Relaxed structures from a DFT study of these cases:
- the reaction HfCl4 → HfCl3* + Cl* at a full inhibitor layer of pyridine (bound by pyridine → C5H4N* + ½ H2; 4.7 per nm²), less one molecule per cell, on bare Cu(111)
- the reaction [C5H4N]* + HfCl4 → Cl* + [C5H4N]HfCl3* at a full inhibitor layer of pyridine (bound by pyridine → C5H4N* + ½ H2; 4.7 per nm²), less one molecule per cell, on bare Cu(111)
- HfCl4 adsorbed on a full inhibitor layer of pyridine (bound by pyridine → C5H4N* + ½ H2; 4.7 per nm²), less one molecule per cell, on bare Cu(111)
- HfCl4 adsorbed on a full inhibitor layer of pyridine (bound by pyridine → C5H4N* + ½ H2; 4.7 per nm²) on bare Cu(111)
- the reaction HfCl4 → HfCl3* + Cl* at a full inhibitor layer of pyridine (bound by pyridine → C5H4N* + ½ H2; 4.7 per nm²) on bare Cu(111)

They can include metastable forms and reference structures, such as a clean host or a free molecule. Learned potentials proposed many of the starting structures, and made any amorphous part.

A slab (C35Cl4Cu108H28HfN7), relaxed in r2SCAN+rVV10 with the first 54 atoms held:
183
Lattice="13.0813 0 0 -6.5407 11.3288 0 0 0 30" pbc="T T F"
Cu 2.907 0 6
Cu 7.267 0 6
Cu 11.628 0 6
Cu 0.727 1.259 6
Cu 5.087 1.259 6
Cu 9.448 1.259 6
Cu -1.454 2.518 6
Cu 2.907 2.518 6
Cu 7.267 2.518 6
Cu 0.727 3.776 6
Cu 5.087 3.776 6
Cu 9.448 3.776 6
Cu -1.454 5.035 6
Cu 2.907 5.035 6
Cu 7.267 5.035 6
Cu -3.634 6.294 6
Cu 0.727 6.294 6
Cu 5.087 6.294 6
Cu -1.454 7.553 6
Cu 2.907 7.553 6
Cu 7.267 7.553 6
Cu -3.634 8.811 6
Cu 0.727 8.811 6
Cu 5.087 8.811 6
Cu -5.814 10.07 6
Cu -1.453 10.07 6
Cu 2.907 10.07 6
Cu 1.454 0 8.056
Cu 5.814 0 8.056
Cu 10.174 0 8.056
Cu -0.727 1.259 8.056
Cu 3.634 1.259 8.056
Cu 7.994 1.259 8.056
Cu 1.454 2.518 8.056
Cu 5.814 2.518 8.056
Cu 10.174 2.518 8.056
Cu -0.727 3.776 8.056
Cu 3.634 3.776 8.056
Cu 7.994 3.776 8.056
Cu -2.907 5.035 8.056
Cu 1.454 5.035 8.056
Cu 5.814 5.035 8.056
Cu -0.727 6.294 8.056
Cu 3.634 6.294 8.056
Cu 7.994 6.294 8.056
Cu -2.907 7.553 8.056
Cu 1.454 7.553 8.056
Cu 5.814 7.553 8.056
Cu -5.087 8.811 8.056
Cu -0.727 8.811 8.056
Cu 3.634 8.811 8.056
Cu -2.907 10.07 8.056
Cu 1.454 10.07 8.056
Cu 5.814 10.07 8.056
Cu 6.532 1.248 10.047
Cu 8.696 0.01 10.132
Cu 2.15 1.242 10.073
Cu 10.903 1.238 10.13
Cu 8.738 2.507 10.115
Cu 2.174 3.765 10.127
Cu 6.511 3.777 10.13
Cu 10.897 3.763 10.081
Cu 0.015 5.008 10.122
Cu 4.355 5.002 10.118
Cu 8.731 5 10.131
Cu -2.184 6.301 10.077
Cu 2.137 6.279 10.083
Cu 4.367 7.521 10.072
Cu 8.689 7.51 10.08
Cu 0.002 7.556 10.101
Cu -2.163 8.78 10.125
Cu 2.175 8.814 10.064
Cu 6.535 8.769 10.099
Cu -4.387 10.041 10.07
Cu -0.02 10.064 10.123
Cu 4.392 10.09 10.089
Cu -6.521 11.323 10.133
Cu -2.174 11.319 10.089
Cu 0.006 2.497 10.198
Cu 4.364 2.507 10.156
Cu 6.527 6.243 10.173
Cu 7.254 2.488 12.035
Cu -1.473 5.044 12.049
Cu 2.89 7.55 12.022
Cu -3.651 11.26 12.024
Cu 2.903 2.401 12.098
Cu 2.857 5.108 12.106
Cu -3.578 6.346 12.115
Cu -3.655 8.757 12.055
Cu 5.067 8.782 12.061
Cu 0.809 8.91 12.113
Cu 7.292 9.934 12.124
Cu 2.947 10.104 12.057
Cu 7.2 0.032 12.186
Cu 11.727 0.077 12.204
Cu 5.125 1.234 12.166
Cu 9.383 1.175 12.201
Cu -1.481 2.581 12.18
Cu 9.489 3.743 12.245
Cu 0.692 3.853 12.249
Cu 7.289 4.91 12.209
Cu 0.656 6.327 12.215
Cu 5.033 6.258 12.217
Cu -1.408 7.513 12.241
Cu 7.246 7.462 12.189
Cu -1.571 9.966 12.183
Cu 5.071 3.705 12.305
Cu 0.775 1.211 12.401
C 6.005 0.329 13.84
C 12.901 0.088 13.907
C 2.02 2.255 13.86
C 10.468 2.758 13.861
C 3.681 5.382 13.861
C 9.094 5.992 13.946
C -0.182 7.364 13.907
N 8.27 4.913 14.027
N 0.614 8.47 14.023
N 9.775 1.608 14.097
N 1.239 3.345 14.099
Cl 3.847 9.293 14.117
N 6.826 10.033 14.054
N -1.367 10.595 14.063
N 4.513 4.346 14.165
Cl 6.278 7.135 14.462
H 3.296 0.78 14.743
H 2.482 6.968 14.667
H -4.385 9.161 14.701
H 7.175 1.832 14.794
H -1.591 4.375 14.767
C 2.661 1.631 14.94
C 3.176 6.175 14.903
C 6.477 1.025 14.962
C 10.921 3.485 14.966
C -5.178 9.844 14.973
C -0.352 0.689 15.116
H -1.255 5.923 15.055
C -3.609 6.632 15.129
C -0.569 6.748 15.103
H -2.966 7.498 15.058
H -0.724 1.697 15.193
H 7.236 3.584 15.191
C 7.869 4.454 15.218
C 1.01 8.94 15.203
H 1.609 9.837 15.19
C 9.578 1.16 15.336
C 1.061 3.792 15.345
C -1.748 10.25 15.291
H 9.082 0.206 15.436
C 4.822 4.092 15.441
H -2.397 9.388 15.37
H 0.466 4.687 15.454
H 5.385 3.188 15.623
Hf 5.749 9.199 15.81
C 6.091 0.674 16.248
C 2.47 2.086 16.23
C 3.586 5.978 16.209
C -5.289 10.502 16.169
C 0.097 0.009 16.325
C 10.668 3.064 16.262
C -0.133 7.201 16.341
C 1.641 3.182 16.442
C 8.22 5.054 16.409
C 9.036 6.179 16.36
C 0.683 8.318 16.4
C -1.322 10.936 16.421
C 9.997 1.865 16.456
C 4.426 4.908 16.486
H 3.249 6.642 16.999
H -4.603 10.31 16.986
H 6.477 1.217 17.106
H 2.968 1.6 17.063
H -2.062 3.646 17.108
H -0.438 6.687 17.248
H -0.1 0.462 17.287
H 7.846 4.665 17.347
H -3.774 6.699 17.272
H 1.062 8.72 17.33
Cl 3.847 9.774 17.262
H 9.823 1.45 17.44
H 1.474 3.587 17.432
H -1.646 10.615 17.403
H 4.755 4.692 17.495
Cl 6.587 7.923 17.689

A slab (C30Cl4Cu108H24HfN6), relaxed in r2SCAN+rVV10 with the first 54 atoms held:
173
Lattice="13.0813 0 0 -6.5407 11.3288 0 0 0 27.5" pbc="T T F"
Cu 2.907 0 6
Cu 7.267 0 6
Cu 11.628 0 6
Cu 0.727 1.259 6
Cu 5.087 1.259 6
Cu 9.448 1.259 6
Cu -1.454 2.518 6
Cu 2.907 2.518 6
Cu 7.267 2.518 6
Cu 0.727 3.776 6
Cu 5.087 3.776 6
Cu 9.448 3.776 6
Cu -1.454 5.035 6
Cu 2.907 5.035 6
Cu 7.267 5.035 6
Cu -3.634 6.294 6
Cu 0.727 6.294 6
Cu 5.087 6.294 6
Cu -1.454 7.553 6
Cu 2.907 7.553 6
Cu 7.267 7.553 6
Cu -3.634 8.811 6
Cu 0.727 8.811 6
Cu 5.087 8.811 6
Cu -5.814 10.07 6
Cu -1.453 10.07 6
Cu 2.907 10.07 6
Cu 1.454 0 8.055
Cu 5.814 0 8.055
Cu 10.174 0 8.055
Cu -0.727 1.259 8.055
Cu 3.634 1.259 8.055
Cu 7.994 1.259 8.055
Cu 1.454 2.518 8.055
Cu 5.814 2.518 8.055
Cu 10.174 2.518 8.055
Cu -0.727 3.776 8.055
Cu 3.634 3.776 8.055
Cu 7.994 3.776 8.055
Cu -2.907 5.035 8.055
Cu 1.454 5.035 8.055
Cu 5.814 5.035 8.055
Cu -0.727 6.294 8.055
Cu 3.634 6.294 8.055
Cu 7.994 6.294 8.055
Cu -2.907 7.553 8.055
Cu 1.454 7.553 8.055
Cu 5.814 7.553 8.055
Cu -5.087 8.811 8.055
Cu -0.727 8.811 8.055
Cu 3.634 8.811 8.055
Cu -2.907 10.07 8.055
Cu 1.454 10.07 8.055
Cu 5.814 10.07 8.055
Cu 8.695 7.532 10.049
Cu -0.004 0.02 10.102
Cu 2.174 1.247 10.055
Cu 6.548 1.242 10.063
Cu 8.744 2.505 10.107
Cu -2.178 3.774 10.057
Cu 2.186 3.758 10.149
Cu 6.523 3.775 10.138
Cu 0.011 5.003 10.109
Cu 4.36 4.995 10.096
Cu 8.702 5.024 10.137
Cu -2.223 6.286 10.091
Cu 2.174 6.274 10.068
Cu -0.011 7.545 10.065
Cu 4.368 7.554 10.112
Cu -2.184 8.807 10.091
Cu 2.177 8.812 10.069
Cu 6.521 8.793 10.139
Cu -4.4 10.054 10.078
Cu -0.015 10.067 10.115
Cu 4.374 10.067 10.121
Cu -2.163 11.312 10.105
Cu 8.716 0.019 10.151
Cu 10.9 1.253 10.151
Cu -0.004 2.513 10.171
Cu 4.369 2.483 10.159
Cu 6.514 6.27 10.154
Cu 7.3 2.477 12.049
Cu -3.627 11.264 12.048
Cu 9.507 3.812 12.138
Cu -1.464 5.107 12.08
Cu 2.883 5.1 12.128
Cu 0.698 6.338 12.108
Cu -1.453 7.518 12.104
Cu 2.846 7.579 12.076
Cu -3.679 8.81 12.056
Cu 0.727 8.785 12.1
Cu 2.884 10.03 12.102
Cu -5.807 10.1 12.137
Cu 11.681 0.046 12.172
Cu 5.166 1.169 12.201
Cu 0.793 1.265 12.201
Cu 2.938 2.389 12.154
Cu -1.461 2.621 12.179
Cu 5.09 3.637 12.241
Cu 0.7 3.896 12.247
Cu 7.248 4.919 12.216
Cu 5.015 6.262 12.164
Cu -3.636 6.371 12.182
Cu 7.288 7.545 12.161
Cu 5.065 8.73 12.22
Cu -1.525 9.915 12.195
Cu 0.716 11.302 12.207
Cu 9.422 1.159 12.255
C 6.109 0.241 13.848
C 1.834 2.087 13.835
C 10.362 3.089 13.829
C 4.048 5.508 13.792
C 8.127 6.809 13.835
C 5.594 10.703 13.94
N 9.777 1.877 14.09
N 1.18 3.269 14.08
N 4.576 4.274 14.068
N 7.673 5.536 14.068
N 5.47 9.348 14.07
N -1.184 10.424 14.071
H 3.1 7.235 14.646
H -1.868 4.849 14.723
H 2.8 0.402 14.758
H 7.05 1.897 14.834
H -4.225 8.6 14.762
C 2.276 1.336 14.939
C 10.766 3.878 14.919
C 3.542 6.269 14.86
C 8.53 7.579 14.939
C 6.47 0.994 14.987
H -0.619 1.204 15.016
C 12.36 0.128 15.099
C 9.608 1.442 15.338
C 0.955 3.697 15.323
C 4.609 3.807 15.318
C 7.644 5.026 15.299
H 5.529 7.664 15.254
C 5.592 8.745 15.256
H -2.139 9.127 15.337
C -1.551 10.038 15.278
H 9.166 0.458 15.446
H 4.989 2.802 15.441
H 7.305 4 15.387
H 0.457 4.657 15.417
Cl 1.803 9.324 15.657
C 2.027 1.767 16.234
C 10.573 3.439 16.222
C 3.628 5.811 16.166
C 8.472 7.064 16.226
C 6.075 0.623 16.257
C 5.89 10.844 16.341
C 9.983 2.2 16.441
C 1.348 2.964 16.434
C 4.175 4.555 16.401
C 8.026 5.76 16.413
C 5.785 9.46 16.426
C -1.201 10.757 16.436
H 3.264 6.421 16.984
H 2.361 1.176 17.081
H 6.32 1.24 17.114
H -2.205 4.062 17.058
H -4.308 7.668 17.075
H 12.58 0.112 17.236
H 9.825 1.811 17.44
H 1.146 3.343 17.428
H 4.241 4.144 17.401
H 7.981 5.311 17.398
H 5.854 8.938 17.372
H -1.724 10.555 17.369
Cl -1.205 7.642 17.609
Hf 0.57 9.173 17.622
Cl 2.048 7.827 18.843
Cl 0.565 10.908 19.205

A slab (C30Cu108H24N6), relaxed in r2SCAN+rVV10 with the first 54 atoms held:
168
Lattice="13.0813 0 0 -6.5407 11.3288 0 0 0 25" pbc="T T F"
Cu 2.907 0 6
Cu 7.267 0 6
Cu 11.628 0 6
Cu 0.727 1.259 6
Cu 5.087 1.259 6
Cu 9.448 1.259 6
Cu -1.454 2.518 6
Cu 2.907 2.518 6
Cu 7.267 2.518 6
Cu 0.727 3.776 6
Cu 5.087 3.776 6
Cu 9.448 3.776 6
Cu -1.454 5.035 6
Cu 2.907 5.035 6
Cu 7.267 5.035 6
Cu -3.634 6.294 6
Cu 0.727 6.294 6
Cu 5.087 6.294 6
Cu -1.454 7.553 6
Cu 2.907 7.553 6
Cu 7.267 7.553 6
Cu -3.634 8.811 6
Cu 0.727 8.811 6
Cu 5.087 8.811 6
Cu -5.814 10.07 6
Cu -1.453 10.07 6
Cu 2.907 10.07 6
Cu 1.454 0 8.056
Cu 5.814 0 8.056
Cu 10.174 0 8.056
Cu -0.727 1.259 8.056
Cu 3.634 1.259 8.056
Cu 7.994 1.259 8.056
Cu 1.454 2.518 8.056
Cu 5.814 2.518 8.056
Cu 10.174 2.518 8.056
Cu -0.727 3.776 8.056
Cu 3.634 3.776 8.056
Cu 7.994 3.776 8.056
Cu -2.907 5.035 8.056
Cu 1.454 5.035 8.056
Cu 5.814 5.035 8.056
Cu -0.727 6.294 8.056
Cu 3.634 6.294 8.056
Cu 7.994 6.294 8.056
Cu -2.907 7.553 8.056
Cu 1.454 7.553 8.056
Cu 5.814 7.553 8.056
Cu -5.087 8.811 8.056
Cu -0.727 8.811 8.056
Cu 3.634 8.811 8.056
Cu -2.907 10.07 8.056
Cu 1.454 10.07 8.056
Cu 5.814 10.07 8.056
Cu 8.696 7.531 10.046
Cu -0.001 0.017 10.098
Cu 8.715 0.011 10.134
Cu 2.175 1.248 10.052
Cu 6.548 1.244 10.061
Cu 10.905 1.249 10.145
Cu 8.744 2.504 10.103
Cu 2.183 3.76 10.15
Cu 6.522 3.778 10.142
Cu 10.9 3.772 10.061
Cu 0.009 5 10.111
Cu 4.358 4.997 10.099
Cu 8.703 5.019 10.144
Cu -2.222 6.284 10.089
Cu 2.173 6.271 10.069
Cu -0.011 7.541 10.062
Cu 4.365 7.55 10.11
Cu -2.181 8.808 10.093
Cu 2.176 8.804 10.063
Cu 6.526 8.793 10.14
Cu -4.399 10.055 10.079
Cu -0.017 10.065 10.111
Cu 4.376 10.064 10.119
Cu -2.161 11.315 10.105
Cu -0.005 2.512 10.171
Cu 4.371 2.486 10.161
Cu 6.513 6.271 10.161
Cu 7.301 2.48 12.048
Cu -3.626 11.268 12.046
Cu 2.938 2.396 12.143
Cu -1.469 5.101 12.084
Cu 2.874 5.103 12.137
Cu 0.693 6.334 12.11
Cu -1.454 7.517 12.099
Cu 2.84 7.575 12.08
Cu -3.674 8.815 12.053
Cu 0.724 8.783 12.092
Cu 2.881 10.016 12.092
Cu -5.805 10.105 12.149
Cu 11.688 0.036 12.169
Cu 9.421 1.133 12.215
Cu 5.168 1.187 12.201
Cu 0.797 1.267 12.19
Cu -1.467 2.612 12.178
Cu 5.083 3.656 12.245
Cu 9.5 3.797 12.153
Cu 7.241 4.923 12.227
Cu 5.006 6.265 12.172
Cu -3.631 6.365 12.174
Cu 7.299 7.544 12.164
Cu 5.065 8.72 12.206
Cu -1.52 9.922 12.203
Cu 0.708 11.304 12.184
Cu 0.69 3.889 12.255
C 1.874 2.094 13.83
C 10.303 3.023 13.837
C 4.027 5.528 13.811
C 8.185 6.804 13.828
C 6.016 0.323 13.859
C 5.669 10.666 13.917
N 5.527 9.312 14.049
N 9.781 1.772 14.057
N 1.171 3.247 14.084
N 4.565 4.293 14.081
N 7.673 5.555 14.079
N -1.149 10.45 14.076
H 2.902 0.438 14.741
H 3.066 7.245 14.678
H -4.043 8.556 14.732
H 7.032 1.942 14.826
H -2.005 4.78 14.797
C 2.336 1.346 14.928
C 3.514 6.278 14.888
C 8.649 7.559 14.921
C 6.515 1.002 14.983
H -0.513 1.161 14.994
C 10.68 3.782 14.957
C 12.463 0.085 15.076
H 5.599 7.622 15.223
C 5.673 8.703 15.229
H 9.265 0.259 15.347
C 9.654 1.27 15.283
C 0.917 3.647 15.331
C 4.598 3.816 15.327
C 7.635 5.058 15.314
H -1.755 8.951 15.343
C -1.275 9.924 15.291
H 4.988 2.812 15.445
H 7.248 4.051 15.415
H 0.376 4.582 15.429
C 2.062 1.751 16.226
C 10.519 3.278 16.241
C 3.597 5.805 16.187
C 8.584 7.056 16.212
C 6.372 0.476 16.259
C 6.019 10.796 16.314
C 10 2 16.414
C 1.33 2.916 16.435
C 4.152 4.55 16.415
C 8.069 5.78 16.417
C 5.906 9.412 16.395
C -0.803 10.576 16.423
H 3.223 6.403 17.013
H 6.766 1.011 17.118
H 2.417 1.164 17.067
H 10.797 3.878 17.102
H -4.154 7.652 17.051
H 12.735 0.062 17.205
H 6.005 8.883 17.335
H 9.879 1.56 17.396
H 1.102 3.271 17.433
H 4.215 4.128 17.41
H 8.011 5.341 17.405
H -0.919 10.123 17.4

A slab (C30Cl4Cu108H24HfN6), relaxed in r2SCAN+rVV10 with the first 54 atoms held:
173
Lattice="13.0813 0 0 -6.5407 11.3288 0 0 0 27.5" pbc="T T F"
Cu 2.907 0 6
Cu 7.267 0 6
Cu 11.628 0 6
Cu 0.727 1.259 6
Cu 5.087 1.259 6
Cu 9.448 1.259 6
Cu -1.454 2.518 6
Cu 2.907 2.518 6
Cu 7.267 2.518 6
Cu 0.727 3.776 6
Cu 5.087 3.776 6
Cu 9.448 3.776 6
Cu -1.454 5.035 6
Cu 2.907 5.035 6
Cu 7.267 5.035 6
Cu -3.634 6.294 6
Cu 0.727 6.294 6
Cu 5.087 6.294 6
Cu -1.454 7.553 6
Cu 2.907 7.553 6
Cu 7.267 7.553 6
Cu -3.634 8.811 6
Cu 0.727 8.811 6
Cu 5.087 8.811 6
Cu -5.814 10.07 6
Cu -1.453 10.07 6
Cu 2.907 10.07 6
Cu 1.454 0 8.055
Cu 5.814 0 8.055
Cu 10.174 0 8.055
Cu -0.727 1.259 8.055
Cu 3.634 1.259 8.055
Cu 7.994 1.259 8.055
Cu 1.454 2.518 8.055
Cu 5.814 2.518 8.055
Cu 10.174 2.518 8.055
Cu -0.727 3.776 8.055
Cu 3.634 3.776 8.055
Cu 7.994 3.776 8.055
Cu -2.907 5.035 8.055
Cu 1.454 5.035 8.055
Cu 5.814 5.035 8.055
Cu -0.727 6.294 8.055
Cu 3.634 6.294 8.055
Cu 7.994 6.294 8.055
Cu -2.907 7.553 8.055
Cu 1.454 7.553 8.055
Cu 5.814 7.553 8.055
Cu -5.087 8.811 8.055
Cu -0.727 8.811 8.055
Cu 3.634 8.811 8.055
Cu -2.907 10.07 8.055
Cu 1.454 10.07 8.055
Cu 5.814 10.07 8.055
Cu 10.888 3.775 10.041
Cu 2.18 1.243 10.108
Cu 6.527 1.213 10.096
Cu 10.869 1.254 10.137
Cu -0.03 2.505 10.095
Cu 4.34 2.489 10.142
Cu 8.729 2.499 10.112
Cu 2.206 3.764 10.114
Cu 6.518 3.764 10.12
Cu 0.001 5.04 10.072
Cu 4.37 5.013 10.098
Cu 8.705 5.02 10.126
Cu -2.217 6.306 10.116
Cu 2.179 6.278 10.093
Cu 6.528 6.273 10.146
Cu -0.013 7.513 10.08
Cu 8.703 7.543 10.05
Cu 4.385 7.561 10.123
Cu -2.17 8.794 10.089
Cu 2.197 8.821 10.067
Cu 6.544 8.799 10.133
Cu -4.379 10.071 10.104
Cu 0.011 10.08 10.093
Cu 4.353 10.062 10.144
Cu -2.19 11.298 10.077
Cu 6.532 11.322 10.067
Cu 8.695 0.002 10.252
Cu 7.263 2.415 12.04
Cu -1.456 5.096 12.043
Cu 0.72 8.761 12.019
Cu 11.649 0.062 12.116
Cu 5.072 1.166 12.116
Cu 0.681 1.298 12.093
Cu 0.709 3.818 12.053
Cu 9.509 3.794 12.135
Cu 2.919 5.062 12.139
Cu 2.887 7.559 12.085
Cu -3.622 8.811 12.054
Cu -1.435 9.997 12.112
Cu -5.778 10.135 12.147
Cu 2.809 2.533 12.208
Cu -1.446 2.631 12.155
Cu 5.074 3.625 12.192
Cu 7.257 4.873 12.179
Cu 0.73 6.299 12.206
Cu 5.048 6.284 12.166
Cu -3.63 6.356 12.165
Cu 7.332 7.537 12.156
Cu -1.445 7.562 12.224
Cu 5.143 8.751 12.215
Cu 2.902 10.01 12.209
Cu -3.574 11.25 12.162
Cu 9.406 1.188 12.3
Cu 0.646 11.232 12.423
C 10.459 3.111 13.81
C 8.107 6.736 13.827
C 5.868 10.825 13.821
C 4.448 5.584 13.895
C 2.895 0.536 13.984
N 2.35 1.786 14.047
N 4.668 4.243 14.028
N 7.714 5.439 14.025
N 5.831 9.468 13.993
N 9.861 1.92 14.133
C 6.756 0.06 14.347
H 6.957 2.185 14.337
Cl 0.994 5.744 14.516
H -1.667 4.873 14.612
Hf 0.692 8.245 14.597
Cl 2.84 9.525 14.571
H -0.501 1.384 14.827
C -2.136 3.924 14.85
H -4.33 8.525 14.813
Cl -1.643 7.731 14.945
C 12.556 0.308 14.953
C 6.756 1.32 14.966
C 4.126 6.307 15.048
H 3.876 7.354 14.958
C 8.458 7.492 14.953
H -2.891 10.223 15.145
C 1.988 2.331 15.217
H 4.687 2.567 15.209
H 1.543 3.319 15.17
C 4.574 3.64 15.215
C 7.706 4.892 15.238
C 5.952 8.926 15.208
N -0.023 10.318 15.17
C -3.375 11.193 15.184
H 7.426 3.85 15.293
H 5.927 7.848 15.255
C 9.757 1.529 15.404
H 9.307 0.559 15.574
C 10.822 3.527 16.173
C 8.425 6.938 16.225
C 6.088 11.077 16.218
C 6.56 1.486 16.326
C 4.107 5.706 16.298
C 2.818 0.434 16.399
C 2.193 1.677 16.42
C 4.335 4.341 16.385
C 8.048 5.612 16.374
C 6.069 9.695 16.351
C 10.215 2.309 16.458
C -0.35 10.486 16.466
H 6.639 2.469 16.78
Cl 1.333 7.85 16.935
H -1.887 4.166 16.967
H -0.599 9.586 17.013
C 6.22 0.383 17.093
H 12.7 0.386 17.092
H 8.703 7.536 17.086
H 3.868 6.293 17.177
H 1.887 2.149 17.345
H 4.288 3.81 17.328
H 8.028 5.13 17.344
H 6.131 9.213 17.319
H -3.522 11.236 17.327
H 10.104 1.95 17.474
H 5.996 0.458 18.149

A slab (C30Cl4Cu108H24HfN6), relaxed in r2SCAN+rVV10 with the first 54 atoms held:
173
Lattice="13.0813 0 0 -6.5407 11.3288 0 0 0 27.5" pbc="T T F"
Cu 2.907 0 6
Cu 7.267 0 6
Cu 11.628 0 6
Cu 0.727 1.259 6
Cu 5.087 1.259 6
Cu 9.448 1.259 6
Cu -1.454 2.518 6
Cu 2.907 2.518 6
Cu 7.267 2.518 6
Cu 0.727 3.776 6
Cu 5.087 3.776 6
Cu 9.448 3.776 6
Cu -1.454 5.035 6
Cu 2.907 5.035 6
Cu 7.267 5.035 6
Cu -3.634 6.294 6
Cu 0.727 6.294 6
Cu 5.087 6.294 6
Cu -1.454 7.553 6
Cu 2.907 7.553 6
Cu 7.267 7.553 6
Cu -3.634 8.811 6
Cu 0.727 8.811 6
Cu 5.087 8.811 6
Cu -5.814 10.07 6
Cu -1.453 10.07 6
Cu 2.907 10.07 6
Cu 1.454 0 8.055
Cu 5.814 0 8.055
Cu 10.174 0 8.055
Cu -0.727 1.259 8.055
Cu 3.634 1.259 8.055
Cu 7.994 1.259 8.055
Cu 1.454 2.518 8.055
Cu 5.814 2.518 8.055
Cu 10.174 2.518 8.055
Cu -0.727 3.776 8.055
Cu 3.634 3.776 8.055
Cu 7.994 3.776 8.055
Cu -2.907 5.035 8.055
Cu 1.454 5.035 8.055
Cu 5.814 5.035 8.055
Cu -0.727 6.294 8.055
Cu 3.634 6.294 8.055
Cu 7.994 6.294 8.055
Cu -2.907 7.553 8.055
Cu 1.454 7.553 8.055
Cu 5.814 7.553 8.055
Cu -5.087 8.811 8.055
Cu -0.727 8.811 8.055
Cu 3.634 8.811 8.055
Cu -2.907 10.07 8.055
Cu 1.454 10.07 8.055
Cu 5.814 10.07 8.055
Cu 8.705 7.538 10.05
Cu 2.194 8.804 10.049
Cu 6.537 1.217 10.11
Cu 2.198 1.252 10.092
Cu 10.891 1.259 10.145
Cu -0.014 2.526 10.072
Cu 4.354 2.488 10.137
Cu 8.735 2.503 10.101
Cu 2.203 3.771 10.132
Cu 6.536 3.77 10.134
Cu 10.888 3.777 10.098
Cu -0.012 5.041 10.085
Cu 4.372 5 10.096
Cu 8.697 5.021 10.135
Cu 2.177 6.277 10.091
Cu 6.525 6.274 10.139
Cu -0.034 7.53 10.063
Cu 4.365 7.553 10.14
Cu -2.183 8.79 10.088
Cu 6.522 8.81 10.134
Cu -4.388 10.074 10.114
Cu 0.011 10.076 10.095
Cu 4.355 10.061 10.124
Cu -2.186 11.3 10.077
Cu 6.532 11.327 10.053
Cu 8.694 0.011 10.196
Cu -2.211 6.284 10.161
Cu 0.729 1.274 12.016
Cu 0.738 8.766 12.021
Cu 11.667 0.004 12.128
Cu 5.106 1.143 12.13
Cu 7.286 2.417 12.058
Cu -1.429 2.542 12.138
Cu 0.78 3.838 12.07
Cu 0.715 6.339 12.147
Cu 7.291 7.586 12.11
Cu -3.649 8.812 12.055
Cu -1.433 9.996 12.092
Cu 2.873 10.008 12.133
Cu 9.465 1.156 12.236
Cu 2.865 2.523 12.199
Cu 5.121 3.597 12.185
Cu 9.44 3.793 12.16
Cu 7.225 4.927 12.221
Cu -1.473 5.083 12.154
Cu 2.915 5.103 12.176
Cu 5.031 6.262 12.157
Cu 9.406 6.352 12.176
Cu -1.46 7.557 12.229
Cu 2.832 7.574 12.152
Cu -5.813 10.152 12.172
Cu -3.572 11.252 12.167
Cu 5.045 8.728 12.251
Cu 0.681 11.222 12.457
C 4.227 5.416 13.8
C 5.947 10.666 13.813
C 7.894 6.922 13.854
C 3.004 0.556 13.989
C 9.727 3.183 13.978
Cl -0.371 3.73 13.989
N 4.679 4.144 14.027
N 2.566 1.845 14.07
N 9.744 1.828 14.076
N 7.482 5.638 14.077
N 5.549 9.383 14.083
C 6.778 0.051 14.374
H 7.229 2.142 14.522
Hf 0.543 8.3 14.502
H 0.043 1.192 14.69
H 3.47 7.176 14.736
Cl -1.844 7.791 14.729
H -4.562 8.745 14.792
C 12.843 0.165 14.884
C 3.859 6.184 14.903
C 8.211 7.72 14.959
C 6.923 1.261 15.077
C 9.958 3.935 15.137
H 10.023 5.014 15.064
H -2.926 10.17 15.123
N -0.152 10.306 15.119
H 9.947 0.125 15.219
C 9.96 1.207 15.241
C 2.26 2.405 15.247
H 1.908 3.429 15.217
C -3.323 11.176 15.177
H 5.003 2.603 15.336
C 4.718 3.642 15.257
C 7.395 5.153 15.312
C 5.543 8.92 15.329
H 7.105 4.116 15.4
H 5.275 7.883 15.459
Cl 2.471 9.153 15.709
Cl 0.789 6.287 15.76
C 3.975 5.698 16.199
C 8.102 7.223 16.25
C 6.238 11.028 16.19
C 2.907 0.423 16.401
C 6.726 1.348 16.443
C 2.395 1.714 16.44
C 10.16 1.916 16.412
C 10.163 3.305 16.355
C 4.403 4.394 16.381
C 7.678 5.917 16.435
C 5.864 9.716 16.42
C -0.429 10.397 16.433
H -0.758 9.479 16.914
H -0.061 0.363 17.013
H 6.904 2.287 16.96
H 3.69 6.325 17.036
C 6.279 0.232 17.144
H 8.341 7.854 17.099
H 10.346 3.895 17.247
H 10.319 1.38 17.34
H -3.49 11.191 17.319
H 2.127 2.197 17.372
H 4.467 3.941 17.363
H 7.585 5.48 17.422
H 5.809 9.3 17.418
H 6.078 0.261 18.207
